Relaxed structures: GaAs0.0625P0.9375/Al0.75Ga0.25As0.375P0.625 on In0.375Al0.625P(001)

Each layer is strained to the substrate's lattice, and an alloy is one quasirandom cell.

Bulk Al0.75Ga0.25As0.375P0.625, strained in its (001) plane (12 Al, 6 As, 4 Ga and 10 P atoms), relaxed in r2SCAN+rVV10:
32
Lattice="7.9507 0 0 0 7.9507 0 0 0 10.8896" pbc="T T T"
Al 3.978 0.001 0.588
Al 7.949 0.001 0.608
Ga 4.02 3.972 0.632
Ga 7.903 3.972 0.652
As 5.951 0.002 2.018
As 2.001 3.979 2.021
P 5.947 3.975 2.017
As 2.001 7.947 2.015
Ga 2.034 1.989 3.434
Al 5.917 2.036 3.388
Al 5.918 5.915 3.389
Al 2.035 5.965 3.444
P 3.992 2.002 4.79
As 7.935 2.003 4.785
P 3.993 5.949 4.794
As 7.936 5.948 4.785
Al 4.024 0.003 6.107
Al 3.978 3.973 6.15
Al 7.901 0.002 6.175
Al 0 3.974 6.219
P 5.946 0.001 7.517
P 2.003 3.977 7.507
P 5.948 3.975 7.509
As 2.002 7.949 7.51
Al 5.957 1.996 8.838
Al 5.957 5.956 8.84
Ga 1.993 2.039 8.881
Al 1.993 5.911 8.885
P 3.988 2.002 10.183
P 7.937 2.002 10.185
P 3.988 5.947 10.182
P 7.937 5.948 10.185

A superlattice of the two layers (17 Al, 13 As, 31 Ga and 35 P atoms), relaxed in r2SCAN:
96
Lattice="7.9507 0 0 0 7.9507 0 0 0 32.2093" pbc="T T T"
Ga 4.03 0.001 0.602
Ga 7.895 0 0.666
Ga 3.98 3.973 0.652
Ga 7.949 3.975 0.718
As 2.003 0 1.98
P 5.946 0.001 2.004
P 2.004 3.975 1.999
P 5.948 3.974 2.006
Ga 1.997 2.028 3.346
Ga 5.952 1.99 3.324
Ga 1.998 5.922 3.346
Ga 5.952 5.96 3.322
P 7.946 1.994 4.638
P 7.946 5.956 4.637
P 3.979 1.993 4.659
P 3.979 5.957 4.659
Ga 0.001 0 5.95
Ga 3.974 0 5.963
Ga 3.98 3.975 5.973
Ga 7.945 3.975 5.961
P 1.985 0 7.274
P 5.966 0 7.272
P 1.985 3.975 7.277
P 5.965 3.975 7.275
Ga 1.986 1.986 8.591
Ga 5.964 1.992 8.582
Ga 1.986 5.964 8.591
Ga 5.964 5.958 8.582
P 3.981 1.991 9.901
P 7.945 1.991 9.901
P 3.981 5.959 9.901
P 7.945 5.959 9.901
Ga 4.016 0 11.206
Ga 7.91 0 11.202
Ga 3.978 3.975 11.227
Ga 7.948 3.975 11.223
P 1.984 3.975 12.543
P 5.966 3.976 12.541
As 1.984 0 12.572
P 5.966 0 12.553
Ga 1.983 2.047 13.915
Ga 5.968 1.996 13.863
Ga 1.983 5.904 13.915
Ga 5.968 5.955 13.865
P 3.991 2.005 15.196
P 7.935 2.005 15.22
P 3.99 5.946 15.197
P 7.936 5.946 15.221
Al 3.98 0.001 16.482
Al 7.946 0.001 16.516
Ga 4.025 3.974 16.528
Ga 7.9 3.974 16.563
As 5.947 0 17.913
As 2.005 3.98 17.914
P 5.944 3.976 17.917
As 2.005 7.948 17.906
Ga 2.036 1.989 19.321
Al 5.915 2.036 19.277
Al 5.916 5.916 19.28
Al 2.037 5.966 19.33
P 3.992 2.002 20.675
As 7.934 2.003 20.664
P 3.992 5.949 20.678
As 7.937 5.948 20.664
Al 4.024 0.003 21.983
Al 7.901 0.001 22.048
Al 3.978 3.973 22.025
Al 7.95 3.975 22.091
P 5.947 0.002 23.385
P 2.002 3.977 23.373
P 5.949 3.975 23.377
As 2.001 7.948 23.375
Ga 1.993 2.038 24.739
Al 5.958 1.995 24.699
Al 1.993 5.912 24.744
Al 5.957 5.957 24.7
P 3.988 2.001 26.036
P 7.938 2.001 26.039
P 3.988 5.948 26.035
P 7.938 5.949 26.039
Al 3.978 0.001 27.326
Al 7.95 0.001 27.347
Ga 4.019 3.973 27.368
Ga 7.904 3.972 27.388
As 5.95 0.001 28.75
P 5.947 3.975 28.745
As 2.002 7.947 28.748
As 2.001 3.979 28.754
Al 5.915 2.038 30.109
Al 5.915 5.913 30.111
Ga 2.037 1.989 30.161
Al 2.039 5.964 30.169
P 3.994 2.004 31.502
As 7.934 2.005 31.495
P 3.996 5.946 31.504
As 7.934 5.945 31.493
